Relaxed structures: amorphous In59Hf18Zn18Ga5 oxide

A learned potential made each cell by melting and quenching, and DFT then relaxed it at 0 K.

A cell of the glass, with its volume free (Ga2Hf7In24O60Zn7), relaxed in r2SCAN+rVV10:
100
Lattice="10.8308 0 0 0 10.8308 0 0 0 10.8308" pbc="T T T"
In 4.097 7.787 0.177
In 6.461 10.204 0.197
In 2.9 0.703 0.38
In 9.721 1.665 0.372
In 3.62 4.356 0.423
O 0.046 7.342 0.386
Ga 9.907 8.965 0.435
O 5.005 0.897 0.686
O 7.633 1.144 0.746
Zn 6.997 7.492 0.715
O 5.603 3.434 1.171
O 8.249 8.928 1.242
O 7.448 5.769 1.256
O 2.862 2.628 1.487
O 8.978 3.463 1.548
O 5.524 8.777 1.59
O 4.608 5.711 1.841
O 2.787 7.742 1.944
O 2.07 10.804 2.096
O 1.921 5.222 2.187
Hf 0.817 6.969 2.153
O 10.241 1.107 2.268
O 10.802 9.023 2.291
In 4.822 1.834 2.553
Hf 6.403 4.719 2.569
In 8.18 1.591 2.794
Zn 3.218 9.4 2.927
O 9.929 6.505 3.038
Zn 9.497 4.631 3.058
In 1.89 3.332 3.309
In 8.968 8.41 3.309
Hf 0.527 10.725 3.337
O 6.504 2.693 3.497
Hf 3.545 6.317 3.455
O 4.508 0.005 3.589
O 7.8 10.437 3.614
In 5.995 9.307 3.65
O 7.201 7.62 3.967
O 7.86 4.744 4.131
O 3.707 2.542 4.169
O 1.441 7.139 4.227
O 4.285 8.027 4.198
O 5.294 5.379 4.252
O 0.109 4.023 4.415
O 1.2 1.558 4.565
O 2.09 9.92 4.627
O 9.079 1.854 4.665
O 2.796 4.87 4.759
O 10.156 9.557 4.827
In 3.249 0.71 5.241
Zn 7.609 3.151 5.351
In 1 5.539 5.548
In 7.073 6.202 5.497
In 4.551 3.851 5.596
In 8.36 10.718 5.657
In 1.043 8.586 5.791
O 6.038 9.733 5.813
Hf 10.63 2.426 5.893
In 4.515 8.31 6.272
O 7.134 1.535 6.499
O 6.409 4.267 6.66
O 8.671 6.866 6.702
O 2.682 7.428 6.663
O 4.14 1.912 6.777
O 9.223 3.629 6.861
O 9.961 0.847 6.957
O 3.737 10.126 7.137
O 1.3 3.033 7.175
O 5.773 6.906 7.154
In 5.671 0.303 7.379
O 3.894 4.546 7.472
O 0.697 5.804 7.54
O 8.008 9.876 7.573
Zn 8.969 5.317 7.799
O 0.655 9.138 7.768
In 8.196 2.196 8.175
In 7.476 7.922 8.24
Hf 2.983 2.722 8.321
In 2.781 6.059 8.306
In 9.87 10.261 8.489
Hf 5.802 4.848 8.584
In 2.452 9.626 8.718
Zn 0.309 3.814 8.9
O 7.383 5.936 9.063
O 6.517 0.812 9.224
O 2.353 1.039 9.229
In 0.078 7.067 9.162
O 9.942 2.284 9.317
O 9.298 8.367 9.419
O 4.651 3.132 9.527
O 9.929 5.179 9.546
O 7.198 3.481 9.557
O 2.147 4.189 9.606
O 2.197 7.587 9.554
O 4.439 5.926 9.867
O 6.227 8.433 9.92
O 3.606 9.714 10.396
Ga 6.089 2.232 10.54
O 10.464 10.572 10.478
Zn 8.44 4.75 10.739

A cell of the glass, with its volume free (Ga2Hf7In24O60Zn7), relaxed in r2SCAN+rVV10:
100
Lattice="10.7841 0 0 0 10.7841 0 0 0 10.7841" pbc="T T T"
O 10.604 4.931 0.052
O 2.302 3.182 0.403
Hf 3.834 7.066 0.404
O 7.65 0.774 0.564
O 7.781 3.468 0.568
In 3.779 1.53 1.096
In 8.845 6.814 1.119
O 2.359 8.264 1.116
O 10.701 9.809 1.126
O 10.263 1.83 1.227
Zn 6.686 9.932 1.223
In 5.997 4.262 1.316
In 1.571 5.085 1.419
O 5.13 8.153 1.503
O 2.356 0.214 1.787
In 8.399 2.175 2.125
O 7.887 8.563 2.136
Zn 0.471 0.528 2.24
O 3.298 5.988 2.215
O 5.273 0.203 2.289
O 7.336 5.764 2.268
O 10.628 6.464 2.311
Zn 0.622 8.388 2.409
In 3.724 9.505 2.525
O 3.776 2.502 3.035
O 6.563 3.04 3.001
O 1.108 3.952 3.093
In 6.263 7.404 3.16
O 2.117 8.766 3.733
O 8.477 0.815 3.755
O 9.28 3.585 3.758
Ga 10.552 5.119 3.754
In 8.46 9.561 3.908
O 0.685 1.255 3.968
In 5.444 1.547 4.022
In 7.494 4.66 4.075
O 4.661 8.436 4.129
O 5.447 5.667 4.231
In 3.159 6.84 4.167
O 10.421 9.127 4.237
Hf 2.233 2.694 4.271
O 1.191 6.081 4.761
O 9.321 6.047 4.882
O 7.299 8.164 4.906
In 1.462 10.38 5.061
In 9.768 1.847 5.19
O 2.986 1.055 5.332
O 3.116 4.19 5.391
O 5.827 0.225 5.541
In 0.012 7.59 5.623
O 0.657 3.056 5.932
In 5.607 8.955 5.934
O 5.298 2.833 5.956
O 7.068 4.686 6.095
Hf 4.898 4.911 6.059
O 3.899 6.786 6.21
O 1.422 8.923 6.5
O 0.131 0.506 6.618
In 1.488 4.812 6.567
O 8.355 1.727 6.678
In 8.414 6.116 6.763
In 4.366 1.148 6.968
Zn 6.969 2.922 7.049
O 9.426 7.99 7.259
O 4.101 9.734 7.381
Zn 7.665 0.196 7.528
O 1.215 6.576 7.461
In 2.891 7.933 7.701
O 6.767 9.254 7.67
O 6.761 6.741 7.895
In 0.882 2.021 7.967
In 0.034 9.641 7.993
O 4.557 4.84 8.115
O 9.745 5.352 8.189
O 3.113 2.188 8.323
O 5.972 0.9 8.565
O 1.484 4.099 8.574
O 6.967 3.741 8.817
O 8.951 10.061 8.889
Hf 8.001 8.086 9.008
Ga 6.141 5.459 9.127
O 1.336 8.362 9.204
Hf 5.212 9.779 9.17
O 9.969 2.4 9.318
Hf 0.441 6.358 9.335
O 0.805 0.351 9.402
O 4.233 7.922 9.378
Hf 3.339 3.867 9.486
In 8.85 4.187 9.685
Zn 6.617 2.037 10.075
O 9.757 7.584 10.132
O 7.646 6.193 10.186
O 6.749 9.035 10.248
O 2.326 5.842 10.269
O 3.905 10.626 10.42
In 9.6 0.438 10.492
O 4.976 5.392 10.665
In 1.843 9.87 10.684
O 4.928 2.835 10.782
Zn 0.433 2.952 10.762

A cell of the glass, with its volume free (Ga2Hf8In24O63Zn8), relaxed in r2SCAN+rVV10:
105
Lattice="11.0064 0 0 0 11.0064 0 0 0 11.0064" pbc="T T T"
Zn 2.61 1.75 0.071
O 8.219 5.029 0.118
O 3.315 5.495 0.184
O 4.012 0.281 0.517
O 9.66 7.247 0.527
Zn 10.855 8.733 0.712
O 6.396 3.151 0.866
O 6.21 6.489 1.016
O 4.305 8.645 1.151
O 1.229 0.74 1.281
Hf 10.105 5.321 1.41
In 2.57 9.982 1.485
O 3.224 2.736 1.602
In 7.746 8.029 1.586
Zn 8.27 0.355 1.738
In 5.094 1.785 1.661
O 9.087 9.58 1.775
O 6.415 0.173 1.992
Hf 7.051 4.715 1.994
O 8.978 3.752 2.131
In 2.912 4.716 2.075
O 0.743 4.19 2.178
Ga 4.875 7.128 2.317
O 0.808 9.181 2.313
O 8.371 6.26 2.628
O 3.05 6.756 2.622
In 0.821 2.051 2.788
O 9.762 1.054 2.916
O 5.379 5.356 3.072
O 10.864 6.55 3.117
O 6.115 8.296 3.201
In 5.164 10.226 3.365
In 10.211 10.063 3.509
O 4.687 1.377 3.72
In 1.592 7.791 3.701
O 3.212 9.507 3.701
O 6.95 3.333 3.829
In 9.001 2.917 4.136
O 2.683 4.104 4.182
In 0.608 4.855 4.316
Ga 9.237 6.786 4.313
O 1.668 0.945 4.458
O 0.064 2.897 4.54
O 8.842 8.779 4.518
Zn 6.317 1.67 4.766
O 9.533 4.905 4.904
In 3.289 2.293 5.039
O 0.475 9.259 5.023
In 6.058 5.036 5.066
O 6.204 10.539 5.182
O 1.744 6.332 5.264
O 7.523 6.592 5.305
In 6.851 8.518 5.271
In 2.307 10.191 5.544
O 9.149 1.471 5.734
Zn 3.287 5.132 5.912
O 4.75 6.499 5.955
O 4.685 3.629 6.105
O 10.08 7.112 6.119
In 0.254 1.613 6.2
O 3.754 0.58 6.347
Zn 9.962 9.019 6.419
O 7.256 4.242 6.625
O 6.612 1.572 6.665
O 1.975 2.706 6.848
In 8.769 5.578 6.866
O 2.499 8.542 7.04
O 5.696 8.831 7.034
In 0.975 6.737 7.123
O 1.28 0.012 7.238
Hf 5.463 10.877 7.289
Hf 4.166 7.569 7.531
Hf 8.453 1.245 7.603
O 9.19 10.315 7.6
Hf 5.928 3.303 7.848
O 2.816 5.874 7.882
O 10.632 5.117 7.957
O 10.319 2.167 8.142
Hf 2.776 1.376 8.16
O 4.676 1.846 8.496
O 0.119 7.985 8.488
O 8.102 6.713 8.609
O 3.983 10.272 8.677
O 6.919 10.985 8.683
O 7.653 2.739 8.815
In 1.38 9.608 8.893
O 5.405 4.826 9.031
Hf 0.328 3.657 9.21
Zn 3.457 4.765 9.439
O 2.275 3.126 9.494
O 4.713 7.596 9.495
In 9.942 6.648 9.558
In 8.429 9.886 9.612
O 1.635 0.639 9.696
In 6.504 6.394 9.942
O 10.455 9.86 10.157
In 5.071 9.683 10.417
O 0.113 5.239 10.577
O 7.031 8.779 10.662
O 8.609 0.797 10.848
In 10.759 0.792 10.78
O 10.411 2.829 10.773
In 8.23 2.906 10.786
O 1.91 8.779 10.775
Zn 3.156 7.33 10.953

A cell of the glass, with its volume free (Ga2Hf7In24O60Zn7), relaxed in r2SCAN+rVV10:
100
Lattice="10.9397 0 0 0 10.9397 0 0 0 10.9397" pbc="T T T"
O 6.556 2.225 0.002
In 5.214 0.656 0.364
Hf 7.392 8.928 0.366
O 9.488 1.684 0.526
O 4.095 9.512 0.53
O 7.21 4.893 0.65
O 9.271 9.525 0.788
Hf 8.118 3.036 1.007
O 2.4 5.077 0.965
O 9.018 7.088 1.436
O 3.703 1.347 1.506
O 1.198 2.403 1.505
O 1.197 7.931 1.462
In 5.569 5.928 1.579
O 6.328 7.849 1.585
O 9.795 4.145 1.839
O 6.422 10.472 1.836
O 4.981 3.965 2.025
In 3.075 3.282 2.141
In 2 0.361 2.182
Hf 10.337 8.562 2.278
In 4.811 9.025 2.451
In 1.955 6.348 2.628
O 7.538 2.473 2.843
O 4.025 7 2.802
O 0.293 10.314 2.845
In 8.916 5.698 3.108
In 0.318 3.253 3.287
O 3.162 9.887 3.385
In 7.125 0.496 3.468
O 6.788 5.644 3.482
O 10.921 6.944 3.49
O 1.986 4.536 3.622
O 8.977 9.448 3.639
In 6.006 3.612 3.813
O 2.2 1.84 3.855
O 10.183 1.633 3.982
O 6.082 8.72 4.414
O 5.406 1.49 4.481
O 10.024 4.438 4.551
In 5.145 6.775 4.7
Hf 10.235 10.695 4.761
O 4.604 4.801 4.855
Zn 8.027 8.373 5.001
Ga 2.528 9.251 4.995
O 8.756 6.619 5.23
O 7.991 0.733 5.302
Zn 10.74 6.185 5.276
In 3.377 1.248 5.37
In 9.143 2.73 5.462
O 0.845 9.688 5.463
O 7.237 3.613 5.642
O 3.248 7.605 5.558
Zn 5.358 9.538 5.932
Zn 7.488 5.467 6.088
O 3.629 10.292 6.146
In 3.215 4.516 6.224
O 9.175 9.376 6.317
In 6.294 1.816 6.422
O 10.207 1.067 6.571
O 1.296 4.19 6.647
O 6.171 6.776 6.641
O 4.384 2.679 6.69
O 0.674 6.969 6.846
O 6.259 10.58 7.245
O 2.25 1.401 7.426
O 9.7 3.814 7.351
In 8.458 0.035 7.516
In 0.46 2.473 7.547
In 2.71 7.617 7.609
In 10.457 8.525 7.774
O 7.566 1.829 8.033
O 3.767 5.695 7.952
In 0.038 5.362 8.091
O 1.524 9.322 8.307
O 4.603 8.383 8.419
Zn 3.822 2.276 8.451
Zn 8.199 3.514 8.592
Hf 5.725 6.561 8.64
O 6.752 4.827 8.694
Ga 5.317 10.029 8.754
Hf 2.016 0.129 9
O 9.847 6.827 8.977
O 9.533 9.986 8.982
O 4.035 0.396 9.278
O 0.495 1.47 9.432
O 1.167 4.196 9.414
O 2.113 7.01 9.585
O 7.164 7.535 9.824
O 3.95 3.392 9.905
Hf 2.935 5.159 10.016
O 6.506 10.284 10.114
O 9.239 4.053 10.153
Zn 5.815 3.912 10.277
O 4.795 5.992 10.464
In 8.656 6.076 10.529
In 10.26 0.025 10.64
In 0.08 3.187 10.92
In 2.405 8.553 10.899
O 1.427 10.493 10.937

A cell of the glass, with its volume free (Ga2Hf7In24O60Zn7), relaxed in r2SCAN+rVV10:
100
Lattice="10.8537 0 0 0 10.8537 0 0 0 10.8537" pbc="T T T"
In 9.419 1.553 0.081
Zn 4.586 2.599 0.119
Hf 10.753 5.037 0.14
O 10.814 9.287 0.153
Ga 3.946 10.508 0.176
O 6.526 5.889 0.537
O 5.27 9.158 0.571
In 1.756 2.38 0.779
O 8.172 10.847 0.869
O 3.274 4.024 0.983
O 0.963 6.465 1.096
O 2.885 9.21 1.214
O 0.17 0.962 1.321
O 3.309 0.986 1.273
In 7.216 4.073 1.375
Ga 7.816 7.104 1.541
O 8.983 5.502 1.553
O 5.868 2.335 1.685
O 8.603 2.493 1.847
O 0.723 3.998 1.82
O 3.726 6.605 1.756
In 10.046 9.697 1.963
Hf 2.327 5.271 2.36
Hf 4.547 8.271 2.39
Hf 7.226 0.945 2.479
O 6.432 7.571 2.715
In 2.282 10.644 2.745
O 9.057 7.951 2.81
In 10.392 1.902 3.209
O 1.686 1.703 3.333
O 6.411 4.472 3.274
In 9.938 5.824 3.343
O 0.782 9.315 3.255
O 9.083 0.106 3.364
Zn 4.851 3.123 3.386
O 6.426 10.266 3.541
O 3.402 4.394 3.789
O 3.752 9.543 3.753
O 1.036 6.147 3.928
O 9.747 3.761 4.058
O 7.126 1.901 4.264
In 6.2 6.287 4.402
In 8.149 9.197 4.388
O 4.304 7.101 4.476
O 4.3 1.732 4.707
O 8.296 5.772 4.758
In 7.648 3.731 4.934
In 0.965 8.054 4.914
O 10.827 1.508 5.321
In 2.295 1.698 5.307
In 5.897 0.629 5.389
O 9.854 8.079 5.557
In 3.416 5.239 5.686
O 7.058 7.85 5.72
In 3.799 8.699 5.725
In 10.78 3.655 5.834
O 5.693 4.712 5.846
O 1.924 9.637 5.937
O 1.954 3.68 6.083
O 7.809 10.574 6.117
O 2.444 6.991 6.441
Hf 8.806 6.693 6.518
O 8.449 2.893 6.72
In 9.43 0.967 6.754
O 4.977 10.097 6.801
O 10.095 5.279 6.976
O 2.334 1.117 7.305
In 6.844 9.123 7.445
O 5.705 1.997 7.525
O 3.75 4.563 7.718
O 10.8 2.749 7.778
Hf 5.669 4.028 7.827
O 7.467 5.128 7.861
In 1.433 10.083 7.908
O 8.531 7.815 8.14
In 4.073 0.858 8.331
In 1.929 3.393 8.312
Zn 1.898 6.562 8.28
O 10.336 10.729 8.267
Hf 9.265 3.866 8.479
O 5.846 7.652 8.557
O 0.84 8.226 8.769
Zn 6.869 1.222 9.023
O 7.621 10.288 9.012
O 1.078 5.107 9.288
O 3.226 9.925 9.303
In 9.633 9.05 9.357
O 8.14 2.508 9.546
In 7.34 6.501 9.528
Zn 4.38 8.282 9.471
O 2.839 2.209 9.742
O 5.414 4.068 9.832
O 9.175 5.411 9.804
O 3.19 6.875 9.87
O 5.245 0.795 10.094
O 10.634 3.122 10.327
Zn 4.313 5.495 10.817
In 1.658 8.062 10.835
O 8.148 8.063 10.83
Zn 6.971 9.666 10.751

A cell of the glass, with its volume free (Ga2Hf8In24O63Zn8), relaxed in r2SCAN+rVV10:
105
Lattice="10.9816 0 0 0 10.9816 0 0 0 10.9816" pbc="T T T"
O 6.946 1.796 0.029
O 7.351 5.015 0.051
O 4.473 0.03 0.403
In 3.307 4.43 0.452
O 2.886 8.905 0.769
O 8.364 7.489 1.115
O 5.279 7.671 1.118
O 10.663 5.357 1.32
O 2.276 6.128 1.317
Hf 5.275 1.726 1.484
O 2.121 3.067 1.535
In 0.071 3.16 1.534
O 8.95 3.356 1.636
Hf 8.583 5.446 1.553
O 10.388 1.042 1.67
Hf 8.326 1.407 1.69
In 2.588 10.743 1.748
In 6.96 8.902 1.8
O 4.688 3.779 1.91
O 6.789 0.024 2.176
In 3.499 7.533 2.348
O 6.657 2.553 2.713
O 3.856 1.091 2.887
In 0.803 6.085 2.967
O 7.411 5.39 3.116
O 9.562 9.781 3.434
O 1.46 10.435 3.421
Hf 5.623 4.423 3.542
O 0.449 2.437 3.622
In 2.665 2.831 3.585
Hf 10.737 0.444 3.73
O 4.26 9.12 3.686
O 8.691 1.176 3.826
O 4.596 6.207 3.832
O 9.911 6.501 3.824
O 6.895 8.509 3.794
O 2.014 7.477 3.906
O 1.775 4.747 4.254
Zn 7.329 2.284 4.544
In 7.665 10.324 4.454
Zn 4.31 10.973 4.485
Zn 9.958 8.283 4.584
O 4.35 3.426 4.696
Hf 5.333 7.861 4.941
In 8.479 5.566 5.038
Zn 1.952 9.108 4.97
O 6.104 0.736 5.27
O 6.84 3.935 5.297
Zn 2.942 5.956 5.308
O 9.41 3.726 5.437
In 0.483 3.526 5.518
O 2.181 2.234 5.694
O 6.713 6.516 5.738
O 10.861 0.381 5.774
O 8.584 9.082 5.882
O 3.062 10.473 5.917
O 0.316 8.52 6.139
O 3.726 7.539 6.383
O 5.944 9.124 6.452
Zn 3.59 3.12 6.679
O 1.109 4.938 6.99
In 5.988 4.855 6.98
O 3.85 5.04 6.989
O 9.178 6.411 6.955
In 1.576 0.735 7.08
Ga 6.049 1.2 7.086
In 9.924 10.049 7.116
In 8.851 2.821 7.206
In 0.249 6.786 7.387
In 7.501 7.893 7.384
O 10.839 2.574 7.538
In 4.176 9.411 7.486
O 7.843 1.108 7.654
O 5.344 2.826 7.656
O 5.8 6.593 8.209
O 7.621 4.099 8.348
O 2.408 2.341 8.413
O 5.354 0.182 8.499
Hf 3.625 6.373 8.527
O 2.746 10.476 8.526
O 1.856 7.485 8.564
O 8.471 9.548 8.57
O 0.181 10.703 8.65
Hf 0.924 3.799 8.806
Zn 8.862 5.486 8.872
O 10.705 5.487 9.258
O 8.098 7.149 9.371
O 4.221 8.264 9.371
In 7.229 0.036 9.578
In 3.532 1.065 9.662
O 2.307 5.063 9.652
In 1.658 9.225 9.81
In 6.209 3.571 9.92
O 4.768 5.305 10.09
In 6.289 6.793 10.35
O 0.022 2.823 10.357
In 9.098 8.66 10.443
In 10.759 0.766 10.45
O 6.576 9.274 10.643
O 4.458 2.608 10.69
O 0.097 8.214 10.708
Zn 0.753 6.334 10.794
O 1.745 0.269 10.904
Ga 4.651 9.16 10.952
O 8.873 10.905 10.961
